Relaxed structures from a DFT study of these cases:
- HfCl4 adsorbed on a full inhibitor layer of (dimethylamino)trimethylsilane (bound by SiMe3(NMe2) → SiC5H14N* + ½ H2; 2.0 per nm²) on bare W(110)
- the reaction HfCl4 → HfCl3* + Cl* at a full inhibitor layer of (dimethylamino)trimethylsilane (bound by SiMe3(NMe2) → SiC5H14N* + ½ H2; 2.0 per nm²) on bare W(110)
- the reaction HfCl4 → HfCl4* (between the inhibitors) at a full inhibitor layer of (dimethylamino)trimethylsilane (bound by SiMe3(NMe2) → SiC5H14N* + ½ H2; 2.0 per nm²) on bare W(110)
- the reaction [C5H14NSi]* + HfCl4 → Cl* + [C5H14NSi]HfCl3* at a full inhibitor layer of (dimethylamino)trimethylsilane (bound by SiMe3(NMe2) → SiC5H14N* + ½ H2; 2.0 per nm²) on bare W(110)
- HfCl4 adsorbed on a full inhibitor layer of (dimethylamino)trimethylsilane (bound by SiMe3(NMe2) → SiC5H14N* + ½ H2; 2.0 per nm²), less one molecule per cell, on bare W(110)
- the reaction HfCl4 → HfCl3* + Cl* at a full inhibitor layer of (dimethylamino)trimethylsilane (bound by SiMe3(NMe2) → SiC5H14N* + ½ H2; 2.0 per nm²), less one molecule per cell, on bare W(110)

They can include metastable forms and reference structures, such as a clean host or a free molecule. Learned potentials proposed many of the starting structures, and made any amorphous part.

A slab (C15H42N3Si3W84), relaxed in r2SCAN+rVV10 with the first 42 atoms held:
147
Lattice="12.9382 0 0 -5.9863 11.47 0 0 0 25" pbc="T T F"
W 3.862 0.273 6
W 11.586 0.819 6
W 6.373 1.365 6
W 1.159 1.912 6
W 8.883 2.458 6
W 3.669 3.004 6
W -1.545 3.55 6
W 6.179 4.096 6
W 0.965 4.643 6
W 8.69 5.189 6
W 3.476 5.735 6
W -1.738 6.281 6
W 5.986 6.827 6
W 0.772 7.374 6
W 8.497 7.92 6
W 3.283 8.466 6
W -1.931 9.012 6
W 5.793 9.558 6
W 0.579 10.104 6
W -4.635 10.651 6
W 3.09 11.197 6
W 0 0 8.235
W 7.724 0.546 8.235
W 2.51 1.092 8.235
W 10.235 1.639 8.235
W 5.021 2.185 8.235
W -0.193 2.731 8.235
W 7.531 3.277 8.235
W 2.317 3.823 8.235
W 10.042 4.37 8.235
W 4.828 4.916 8.235
W -0.386 5.462 8.235
W 7.338 6.008 8.235
W 2.124 6.554 8.235
W -3.09 7.101 8.235
W 4.635 7.647 8.235
W -0.579 8.193 8.235
W 7.145 8.739 8.235
W 1.931 9.285 8.235
W -3.283 9.832 8.235
W 4.441 10.378 8.235
W -0.772 10.924 8.235
W 5.805 9.547 10.444
W 3.865 0.269 10.477
W 11.582 0.821 10.466
W 6.366 1.377 10.466
W 1.168 1.917 10.476
W 8.882 2.459 10.487
W 3.671 2.984 10.464
W -1.54 3.555 10.467
W 6.186 4.115 10.473
W 0.956 4.643 10.469
W 8.686 5.183 10.49
W 3.475 5.727 10.459
W -1.744 6.268 10.481
W 5.985 6.831 10.469
W 0.773 7.385 10.483
W 8.49 7.907 10.477
W 3.282 8.471 10.476
W -1.932 9.017 10.469
W 0.581 10.11 10.489
W -4.622 10.669 10.478
W 3.07 11.184 10.472
W 0.024 0.029 12.609
W 10.264 1.646 12.612
W 5.054 2.176 12.599
W 2.304 3.869 12.609
W 4.793 4.926 12.604
W 2.135 6.589 12.614
W -3.102 7.082 12.621
W 4.603 7.67 12.603
W -0.588 8.18 12.626
W 7.135 8.771 12.606
W -3.275 9.826 12.619
W 4.439 10.357 12.616
W -0.752 10.919 12.629
W 7.759 0.505 12.669
W -0.197 2.704 12.657
W 7.55 3.258 12.663
W 9.987 4.376 12.732
W -0.396 5.452 12.662
W 7.309 6.059 12.742
W 2.497 1.098 12.778
W 1.89 9.231 12.817
C 9.393 0.265 14.31
C 0.704 3.738 14.421
H 1.78 4.165 14.53
H 4.212 10.897 14.504
C 8.931 3.77 14.648
H 7.886 3.3 14.705
H 9.944 1.119 14.781
H 0.156 4.58 14.907
N 7.201 6.092 15.147
N 2.435 1.407 15.169
H 4.527 1.697 15.184
H 9.514 3.012 15.187
H 5.101 5.85 15.153
H -2.7 7.203 15.228
N 1.963 9.296 15.208
H 6.232 7.961 15.31
H 8 8.052 15.318
H 12.289 0.366 15.366
H 3.597 3.184 15.354
H 6.008 4.345 15.388
H 2.799 7.37 15.407
H 3.985 8.679 15.418
H -0.154 9.434 15.406
H 5.883 0.221 15.508
H 0.508 7.805 15.536
H -4.364 10.94 15.492
C 3.637 2.135 15.648
C 5.983 5.406 15.641
H -2.603 11.035 15.571
Si 0.931 2.329 15.653
C 7.145 7.475 15.674
Si 2.297 11.032 15.658
C 2.456 0.08 15.839
Si 8.687 5.241 15.752
C 2.994 8.385 15.768
C 0.675 8.852 15.806
C -2.864 6.465 16.022
C -0.45 1.153 16.097
H 6.887 1.517 16.125
H -1.924 5.913 16.117
C 6.721 0.437 16.169
H 11.572 1.742 16.202
H 3.736 2.055 16.738
H 5.878 5.524 16.727
H 7.13 7.478 16.774
H 2.413 0.193 16.932
H 2.969 8.391 16.865
H 0.702 8.94 16.901
H -3.04 7.008 16.957
H -0.238 0.695 17.07
H 4.344 10.616 17.075
H 6.458 0.166 17.197
H 2.036 3.98 17.21
C 3.347 11.036 17.221
C 1.3 3.179 17.298
H 9.458 0.606 17.54
H 7.582 3.794 17.5
C 8.323 4.597 17.489
H 0.369 3.629 17.658
H 9.251 4.189 17.903
H 2.864 10.503 18.045
H 1.64 2.484 18.07
H 7.987 5.379 18.175

A slab (C15Cl4H42HfN3Si3W84), relaxed in r2SCAN+rVV10 with the first 42 atoms held:
152
Lattice="12.9382 0 0 -5.9863 11.47 0 0 0 27.5" pbc="T T F"
W 3.862 0.273 6
W 11.586 0.819 6
W 6.373 1.365 6
W 1.159 1.912 6
W 8.883 2.458 6
W 3.669 3.004 6
W -1.545 3.55 6
W 6.179 4.096 6
W 0.965 4.643 6
W 8.69 5.189 6
W 3.476 5.735 6
W -1.738 6.281 6
W 5.986 6.827 6
W 0.772 7.374 6
W 8.497 7.92 6
W 3.283 8.466 6
W -1.931 9.012 6
W 5.793 9.558 6
W 0.579 10.104 6
W -4.635 10.651 6
W 3.09 11.197 6
W 0 0 8.235
W 7.724 0.546 8.235
W 2.51 1.092 8.235
W 10.235 1.639 8.235
W 5.021 2.185 8.235
W -0.193 2.731 8.235
W 7.531 3.277 8.235
W 2.317 3.823 8.235
W 10.042 4.37 8.235
W 4.828 4.916 8.235
W -0.386 5.462 8.235
W 7.338 6.008 8.235
W 2.124 6.554 8.235
W -3.09 7.101 8.235
W 4.635 7.647 8.235
W -0.579 8.193 8.235
W 7.145 8.739 8.235
W 1.931 9.285 8.235
W -3.283 9.832 8.235
W 4.441 10.378 8.235
W -0.772 10.924 8.235
W 3.861 0.265 10.468
W 11.597 0.833 10.48
W 6.372 1.371 10.467
W 1.167 1.918 10.491
W 8.887 2.47 10.495
W 3.669 2.981 10.465
W -1.536 3.555 10.501
W 6.181 4.109 10.469
W 0.958 4.64 10.501
W 8.674 5.183 10.477
W 3.474 5.727 10.465
W -1.752 6.26 10.493
W 5.98 6.829 10.471
W 0.758 7.376 10.45
W 8.485 7.901 10.471
W 3.295 8.46 10.459
W -1.946 9.013 10.454
W 5.794 9.541 10.453
W 0.575 10.129 10.454
W -4.632 10.662 10.467
W 3.087 11.209 10.475
W -0.001 0.013 12.591
W 10.288 1.614 12.615
W 5.074 2.142 12.605
W 7.559 3.245 12.649
W 2.369 3.821 12.647
W 4.829 4.865 12.574
W -3.125 7.094 12.622
W 4.58 7.694 12.644
W -0.595 8.196 12.65
W 7.094 8.766 12.606
W 1.864 9.295 12.599
W -3.278 9.798 12.599
W -0.706 10.901 12.611
W 2.539 1.011 12.714
W -0.365 5.587 12.655
W 7.292 6.055 12.714
W 2.11 6.533 12.681
W 4.4 10.361 12.669
W 7.794 0.509 12.754
W -0.109 2.701 12.8
W 9.966 4.375 12.773
C 9.444 0.35 14.427
C 1.39 3.248 14.615
H 2.529 3.313 14.628
C 8.822 3.796 14.648
Cl -1.227 4.33 14.567
H 4.175 10.924 14.586
H 10.167 1.205 14.663
H 7.777 3.349 14.7
Cl 3.291 6.997 14.838
H 5.064 5.407 15.012
H -2.815 7.307 14.998
H -2.983 10.113 14.994
N 2.533 0.708 15.115
H 1.083 4.171 15.116
N 7.096 6.031 15.114
H 4.596 0.395 15.187
H 9.4 3.035 15.182
Hf 1.103 8.357 15.167
H -4.717 10.481 15.246
H 12.323 0.26 15.289
H 6.407 1.034 15.306
H 5.928 7.779 15.302
H 7.677 8.061 15.259
H 4.127 2.094 15.382
H 6.185 4.137 15.491
C -3.704 10.777 15.506
C 3.867 1.062 15.638
C 5.969 5.198 15.594
C 6.893 7.399 15.638
Si 8.636 5.314 15.721
H 4.378 9.31 15.681
Si 1.304 1.839 15.794
C -3.041 6.68 15.877
Si 8.574 0.174 16.106
C -0.291 0.93 16.091
H 11.86 1.672 16.233
H -2.077 6.296 16.217
Cl -0.738 9.48 16.219
C 6.933 1.017 16.257
H 7.135 2.051 16.55
H 5.74 5.422 16.644
H -3.393 7.373 16.649
N 2.511 9.862 16.558
H -3.528 10.629 16.581
H 3.914 0.938 16.727
Cl 0.784 6.476 16.706
H 6.915 7.408 16.739
C 3.904 9.343 16.661
H 12.736 0.351 17.018
H 6.296 0.565 17.019
H 3.881 8.332 17.071
H 9.755 2.037 17.191
H 4.501 9.966 17.333
C 9.559 1.001 17.483
C 1.824 2.45 17.489
H 2.725 3.065 17.458
C 8.389 4.774 17.51
H 7.69 3.945 17.631
H 10.512 0.553 17.753
H 1.021 3.083 17.879
H 9.355 4.453 17.913
C 1.954 9.747 17.943
H 0.995 10.249 18.018
H 8.048 5.6 18.141
H 1.981 1.639 18.205
H 1.802 8.692 18.181
H 8.932 1.05 18.378
H 2.654 10.172 18.668

A slab (C15Cl4H42HfN3Si3W84), relaxed in r2SCAN+rVV10 with the first 42 atoms held:
152
Lattice="12.9382 0 0 -5.9863 11.47 0 0 0 27.5" pbc="T T F"
W 3.862 0.273 6
W 11.586 0.819 6
W 6.373 1.365 6
W 1.159 1.912 6
W 8.883 2.458 6
W 3.669 3.004 6
W -1.545 3.55 6
W 6.179 4.096 6
W 0.965 4.643 6
W 8.69 5.189 6
W 3.476 5.735 6
W -1.738 6.281 6
W 5.986 6.827 6
W 0.772 7.374 6
W 8.497 7.92 6
W 3.283 8.466 6
W -1.931 9.012 6
W 5.793 9.558 6
W 0.579 10.104 6
W -4.635 10.651 6
W 3.09 11.197 6
W 0 0 8.235
W 7.724 0.546 8.235
W 2.51 1.092 8.235
W 10.235 1.639 8.235
W 5.021 2.185 8.235
W -0.193 2.731 8.235
W 7.531 3.277 8.235
W 2.317 3.823 8.235
W 10.042 4.37 8.235
W 4.828 4.916 8.235
W -0.386 5.462 8.235
W 7.338 6.008 8.235
W 2.124 6.554 8.235
W -3.09 7.101 8.235
W 4.635 7.647 8.235
W -0.579 8.193 8.235
W 7.145 8.739 8.235
W 1.931 9.285 8.235
W -3.283 9.832 8.235
W 4.441 10.378 8.235
W -0.772 10.924 8.235
W 3.288 8.455 10.449
W 5.799 9.551 10.448
W 3.873 0.264 10.457
W 11.594 0.823 10.489
W 6.364 1.366 10.474
W 1.159 1.911 10.469
W 8.885 2.463 10.493
W 3.668 2.996 10.468
W -1.54 3.552 10.488
W 6.179 4.106 10.471
W 0.955 4.644 10.511
W 8.682 5.179 10.48
W 3.469 5.726 10.467
W -1.744 6.268 10.503
W 5.983 6.822 10.455
W 0.774 7.375 10.458
W 8.491 7.897 10.467
W -1.942 9.014 10.466
W 0.562 10.121 10.469
W -4.63 10.654 10.473
W 3.08 11.201 10.472
W 2.483 1.091 12.622
W 10.274 1.602 12.621
W 5.073 2.163 12.61
W 7.555 3.236 12.64
W 2.358 3.838 12.624
W 4.811 4.888 12.612
W -0.364 5.57 12.649
W -3.159 7.082 12.639
W 4.604 7.678 12.557
W 7.112 8.762 12.62
W 1.957 9.223 12.596
W -3.342 9.839 12.587
W 6.927 11.433 12.632
W 7.777 0.469 12.737
W 7.279 6.058 12.688
W -0.637 8.192 12.683
W 4.426 10.357 12.683
W -0.727 10.949 12.662
W -0.153 2.658 12.785
W 9.985 4.357 12.763
W 2.136 6.554 12.785
C 9.386 0.349 14.401
C 1.553 2.491 14.387
H 2.354 1.649 14.507
H 2.194 3.413 14.642
C 8.793 3.842 14.636
Cl -1.111 4.277 14.559
H 4.1 10.918 14.613
H 10.092 1.206 14.673
H 7.754 3.376 14.676
H -3.269 7.503 14.841
Cl -1.142 9.643 14.848
H 4.933 5.604 14.911
N 6.991 6.071 15.05
Hf 1.054 8.387 15.088
H 9.371 3.102 15.199
H 5.785 7.79 15.24
H 7.526 8.13 15.194
H 5.983 4.206 15.283
Cl 2.44 6.352 15.325
C 5.828 5.266 15.472
H -5.549 11.222 15.544
H 5.943 0.595 15.581
C 6.765 7.437 15.572
Si 8.536 5.371 15.665
H -2.145 6.434 15.717
C -3.179 6.769 15.672
H 4.035 9.179 15.685
H 11.945 0.734 15.835
H 3.765 0.403 15.903
H 6.805 2.077 15.928
Si 8.393 0.226 16.012
C 0.011 0.518 16.203
C 6.724 1.024 16.204
Si 1.038 2.07 16.209
H 4.127 2.868 16.244
H 5.599 5.42 16.535
N 2.223 9.933 16.509
H -3.34 7.388 16.563
H 6.791 7.45 16.671
C 3.56 9.291 16.663
C 3.178 0.428 16.833
H -3.537 11.088 16.787
H 0.566 4.457 16.886
N 2.525 1.706 17.037
H 9.669 2.074 16.997
Cl -0.125 7.362 17.008
C 3.497 2.781 17.147
H -0.827 3.419 17.148
H 3.438 8.302 17.106
H 12.876 0.102 17.213
C 0.263 3.454 17.191
H 6.423 0.983 17.255
C 9.449 1.057 17.336
H 2.997 3.74 17.302
H 4.21 9.882 17.317
H 10.409 0.576 17.524
C 8.307 4.862 17.461
H 7.632 4.011 17.576
H 3.865 0.217 17.663
H 0.543 10.251 17.787
H 9.28 4.569 17.87
C 1.581 9.934 17.862
H 4.166 2.606 17.998
H 7.937 5.68 18.086
H 0.561 3.308 18.233
H 8.919 1.157 18.285
H 1.592 8.923 18.262
H 2.12 10.594 18.548

A slab (C15H42N3Si3W84), relaxed in r2SCAN+rVV10 with the first 42 atoms held:
147
Lattice="12.9382 0 0 -5.9863 11.47 0 0 0 25" pbc="T T F"
W 3.862 0.273 6
W 11.586 0.819 6
W 6.373 1.365 6
W 1.159 1.912 6
W 8.883 2.458 6
W 3.669 3.004 6
W -1.545 3.55 6
W 6.179 4.096 6
W 0.965 4.643 6
W 8.69 5.189 6
W 3.476 5.735 6
W -1.738 6.281 6
W 5.986 6.827 6
W 0.772 7.374 6
W 8.497 7.92 6
W 3.283 8.466 6
W -1.931 9.012 6
W 5.793 9.558 6
W 0.579 10.104 6
W -4.635 10.651 6
W 3.09 11.197 6
W 0 0 8.235
W 7.724 0.546 8.235
W 2.51 1.092 8.235
W 10.235 1.639 8.235
W 5.021 2.185 8.235
W -0.193 2.731 8.235
W 7.531 3.277 8.235
W 2.317 3.823 8.235
W 10.042 4.37 8.235
W 4.828 4.916 8.235
W -0.386 5.462 8.235
W 7.338 6.008 8.235
W 2.124 6.554 8.235
W -3.09 7.101 8.235
W 4.635 7.647 8.235
W -0.579 8.193 8.235
W 7.145 8.739 8.235
W 1.931 9.285 8.235
W -3.283 9.832 8.235
W 4.441 10.378 8.235
W -0.772 10.924 8.235
W 5.801 9.549 10.444
W 3.872 0.261 10.461
W 11.583 0.824 10.479
W 6.366 1.38 10.462
W 1.16 1.916 10.479
W 8.884 2.459 10.487
W 3.666 2.996 10.472
W -1.549 3.55 10.462
W 6.185 4.114 10.474
W 0.95 4.634 10.477
W 8.686 5.183 10.489
W 3.472 5.73 10.463
W -1.744 6.265 10.477
W 5.981 6.83 10.469
W 0.778 7.386 10.481
W 8.491 7.904 10.477
W 3.279 8.471 10.477
W -1.935 9.011 10.465
W 0.584 10.108 10.489
W -4.629 10.657 10.47
W 3.072 11.186 10.474
W 10.283 1.638 12.629
W 5.064 2.187 12.607
W 4.806 4.907 12.617
W -0.396 5.456 12.627
W 2.112 6.54 12.621
W -3.107 7.087 12.626
W 4.59 7.663 12.6
W -0.608 8.2 12.617
W 7.129 8.762 12.608
W -3.297 9.832 12.632
W 4.43 10.355 12.622
W -0.774 10.93 12.617
W 6.953 11.435 12.624
W 7.754 0.507 12.665
W 2.502 1.07 12.66
W -0.162 2.693 12.697
W 7.562 3.258 12.661
W 2.341 3.864 12.654
W 10.016 4.376 12.725
W 7.307 6.054 12.738
W 1.872 9.232 12.814
C 9.37 0.26 14.311
C 1.478 2.544 14.322
H 4.157 10.874 14.525
H 2.147 1.621 14.558
H 2.192 3.419 14.605
C 8.942 3.802 14.646
H 7.891 3.348 14.705
H 9.928 1.112 14.784
H 5.076 5.774 15.122
N 7.169 6.088 15.121
H -2.837 7.339 15.124
H 9.506 3.04 15.201
N 1.879 9.33 15.194
H 6.119 7.91 15.306
H 7.881 8.088 15.28
H 5.816 0.428 15.417
H 6.03 4.301 15.38
H 2.679 7.39 15.433
H 3.887 8.681 15.449
H -0.239 9.52 15.372
H 0.385 7.869 15.501
C 5.973 5.364 15.616
C 7.061 7.47 15.649
Si 2.212 11.072 15.639
Si 8.687 5.294 15.729
C 2.886 8.407 15.783
C 0.572 8.913 15.773
H 0.471 0.012 15.858
H 11.844 0.803 15.898
H -1.381 3.753 15.853
H -0.008 4.84 15.947
C -2.932 6.601 15.934
H -1.956 6.124 16.033
C 6.647 0.528 16.114
Si 0.702 2.478 16.07
H 6.894 1.594 16.157
C -0.095 0.817 16.338
C -0.432 3.921 16.365
H 3.799 1.684 16.462
H 3.396 4.141 16.581
H 5.856 5.495 16.699
H 7.069 7.472 16.749
H -3.136 7.165 16.852
H 2.839 8.428 16.879
H 0.59 8.996 16.869
H 6.33 0.214 17.115
H 2.544 0.582 17.056
H 4.205 10.602 17.111
C 3.014 1.553 17.226
N 2.028 2.621 17.192
C 3.227 11.075 17.224
H -0.18 0.597 17.406
C 2.662 3.915 17.375
H -0.615 4.066 17.434
H 1.919 4.714 17.381
H 9.385 0.646 17.516
H 7.639 3.862 17.516
C 8.363 4.679 17.481
H 9.305 4.303 17.891
H 2.704 10.591 18.052
H 3.509 1.523 18.205
H 8.016 5.47 18.152
H 3.195 3.941 18.333

A slab (C10Cl4H28HfN2Si2W84), relaxed in r2SCAN+rVV10 with the first 42 atoms held:
131
Lattice="12.9382 0 0 -5.9863 11.47 0 0 0 25" pbc="T T F"
W 3.862 0.273 6
W 11.586 0.819 6
W 6.373 1.365 6
W 1.159 1.912 6
W 8.883 2.458 6
W 3.669 3.004 6
W -1.545 3.55 6
W 6.179 4.096 6
W 0.965 4.643 6
W 8.69 5.189 6
W 3.476 5.735 6
W -1.738 6.281 6
W 5.986 6.827 6
W 0.772 7.374 6
W 8.497 7.92 6
W 3.283 8.466 6
W -1.931 9.012 6
W 5.793 9.558 6
W 0.579 10.104 6
W -4.635 10.651 6
W 3.09 11.197 6
W 0 0 8.235
W 7.724 0.546 8.235
W 2.51 1.092 8.235
W 10.235 1.639 8.235
W 5.021 2.185 8.235
W -0.193 2.731 8.235
W 7.531 3.277 8.235
W 2.317 3.823 8.235
W 10.042 4.37 8.235
W 4.828 4.916 8.235
W -0.386 5.462 8.235
W 7.338 6.008 8.235
W 2.124 6.554 8.235
W -3.09 7.101 8.235
W 4.635 7.647 8.235
W -0.579 8.193 8.235
W 7.145 8.739 8.235
W 1.931 9.285 8.235
W -3.283 9.832 8.235
W 4.441 10.378 8.235
W -0.772 10.924 8.235
W -1.556 3.556 10.435
W 3.869 0.272 10.467
W 11.581 0.816 10.477
W 6.369 1.381 10.457
W 1.169 1.909 10.48
W 8.881 2.457 10.483
W 3.66 2.992 10.48
W 6.18 4.115 10.479
W 0.956 4.642 10.467
W 8.682 5.186 10.485
W 3.467 5.718 10.476
W -1.743 6.269 10.472
W 5.977 6.83 10.465
W 0.779 7.387 10.484
W 8.486 7.908 10.479
W 3.28 8.467 10.473
W -1.934 9.011 10.464
W 5.81 9.562 10.459
W 0.581 10.11 10.49
W -4.625 10.67 10.477
W 3.074 11.182 10.475
W 10.249 1.632 12.622
W 5.086 2.185 12.601
W -0.233 2.753 12.599
W 4.821 4.915 12.606
W -0.405 5.456 12.623
W 2.121 6.56 12.607
W -3.101 7.082 12.628
W 4.597 7.662 12.599
W -0.593 8.184 12.621
W 7.134 8.753 12.597
W -3.273 9.793 12.599
W 4.406 10.346 12.597
W -0.739 10.911 12.593
W 0.025 0.031 12.747
W 7.761 0.508 12.665
W 2.565 1.071 12.718
W 7.564 3.262 12.659
W 10.016 4.368 12.703
W 7.312 6.052 12.746
W 2.287 3.815 12.758
W 1.879 9.227 12.825
C 9.398 0.258 14.315
H 4.147 10.853 14.519
C 8.958 3.767 14.619
H 7.944 3.252 14.713
H 9.974 1.075 14.82
Hf 0.802 2.129 15.055
H 9.604 3.051 15.144
H 5.115 5.819 15.125
N 7.218 6.082 15.11
H -2.703 7.218 15.109
Cl 2.947 0.851 15.213
N 1.91 9.333 15.193
Cl 2.355 4.112 15.303
H 6.222 7.938 15.297
H 7.991 8.06 15.291
Cl 6.796 11.267 15.294
H 5.826 0.399 15.408
H 6.036 4.32 15.367
H 2.736 7.402 15.438
H 3.931 8.709 15.446
H -0.208 9.502 15.386
H 0.433 7.856 15.518
C 6.005 5.383 15.608
C 7.147 7.466 15.645
Si 8.719 5.244 15.726
Si 2.235 11.077 15.652
C 2.932 8.423 15.78
C 0.611 8.902 15.783
C -2.834 6.48 15.915
H -1.892 5.929 15.993
C 6.659 0.523 16.098
H 6.89 1.592 16.122
Cl -0.775 2.988 16.65
H 5.898 5.508 16.692
H 7.142 7.462 16.744
H -2.981 7.045 16.842
H 2.889 8.445 16.875
H 0.636 8.989 16.877
H 6.342 0.226 17.103
H 4.245 10.658 17.101
C 3.257 11.105 17.223
H 9.4 0.682 17.5
H 7.644 3.827 17.506
C 8.388 4.624 17.467
H 9.328 4.217 17.852
H 8.074 5.418 18.15
H 2.752 10.618 18.061

A slab (C10Cl4H28HfN2Si2W84), relaxed in r2SCAN+rVV10 with the first 42 atoms held:
131
Lattice="12.9382 0 0 -5.9863 11.47 0 0 0 25" pbc="T T F"
W 3.862 0.273 6
W 11.586 0.819 6
W 6.373 1.365 6
W 1.159 1.912 6
W 8.883 2.458 6
W 3.669 3.004 6
W -1.545 3.55 6
W 6.179 4.096 6
W 0.965 4.643 6
W 8.69 5.189 6
W 3.476 5.735 6
W -1.738 6.281 6
W 5.986 6.827 6
W 0.772 7.374 6
W 8.497 7.92 6
W 3.283 8.466 6
W -1.931 9.012 6
W 5.793 9.558 6
W 0.579 10.104 6
W -4.635 10.651 6
W 3.09 11.197 6
W 0 0 8.235
W 7.724 0.546 8.235
W 2.51 1.092 8.235
W 10.235 1.639 8.235
W 5.021 2.185 8.235
W -0.193 2.731 8.235
W 7.531 3.277 8.235
W 2.317 3.823 8.235
W 10.042 4.37 8.235
W 4.828 4.916 8.235
W -0.386 5.462 8.235
W 7.338 6.008 8.235
W 2.124 6.554 8.235
W -3.09 7.101 8.235
W 4.635 7.647 8.235
W -0.579 8.193 8.235
W 7.145 8.739 8.235
W 1.931 9.285 8.235
W -3.283 9.832 8.235
W 4.441 10.378 8.235
W -0.772 10.924 8.235
W -1.558 3.558 10.435
W 3.872 0.268 10.474
W 11.58 0.816 10.479
W 6.366 1.375 10.464
W 1.166 1.917 10.469
W 8.883 2.455 10.485
W 3.664 3.001 10.474
W 6.184 4.115 10.477
W 0.958 4.644 10.471
W 8.684 5.184 10.483
W 3.466 5.72 10.479
W -1.743 6.27 10.467
W 5.979 6.827 10.465
W 0.78 7.387 10.485
W 8.49 7.908 10.475
W 3.284 8.466 10.473
W -1.931 9.019 10.473
W 5.809 9.559 10.456
W 0.59 10.109 10.487
W -4.626 10.662 10.476
W 3.073 11.182 10.479
W 10.248 1.633 12.629
W 5.093 2.222 12.61
W -0.24 2.758 12.591
W 4.829 4.917 12.611
W -0.393 5.451 12.631
W 2.129 6.546 12.608
W -3.087 7.081 12.624
W 4.601 7.66 12.603
W -0.59 8.174 12.606
W 7.136 8.757 12.599
W -3.31 9.762 12.635
W 4.412 10.343 12.605
W -0.755 10.962 12.635
W 0.03 0.02 12.732
W 7.746 0.5 12.677
W 2.553 1.105 12.658
W 7.567 3.263 12.657
W 10.019 4.373 12.701
W 2.328 3.781 12.789
W 7.32 6.057 12.753
W 1.876 9.225 12.812
C 9.411 0.244 14.313
H 4.187 10.843 14.503
C 8.969 3.752 14.614
Cl -2.519 11.091 14.596
H 7.944 3.255 14.707
H 9.991 1.064 14.814
Hf 0.78 2.133 14.995
H 9.602 3.024 15.138
H 5.142 5.831 15.148
N 7.246 6.081 15.122
H -2.659 7.196 15.14
N 1.887 9.322 15.19
H 6.267 7.945 15.328
H 8.037 8.05 15.309
Cl 7.023 11.256 15.329
Cl 2.473 3.897 15.391
H 6.055 4.327 15.381
H 2.583 7.338 15.416
H 3.861 8.565 15.428
H -0.212 9.628 15.39
H 6 0.616 15.494
H 0.315 7.934 15.46
C 6.031 5.389 15.625
Si 8.745 5.228 15.727
C 7.191 7.462 15.666
Si 2.307 11.039 15.681
C 2.848 8.341 15.765
C 0.56 8.958 15.761
C -2.799 6.451 15.936
H -1.862 5.891 16.015
C 6.815 0.57 16.213
H 7.17 1.593 16.373
Cl -0.786 2.971 16.62
H 5.932 5.512 16.71
H 7.194 7.45 16.765
H -2.949 7.003 16.87
H 2.811 8.355 16.86
H 0.588 9 16.858
H 4.359 10.469 17.017
H 6.44 0.197 17.171
C 3.406 10.97 17.197
H 9.624 0.53 17.488
H 7.65 3.816 17.503
C 8.409 4.6 17.465
H 9.343 4.174 17.843
H 2.917 10.492 18.049
H 8.112 5.394 18.156
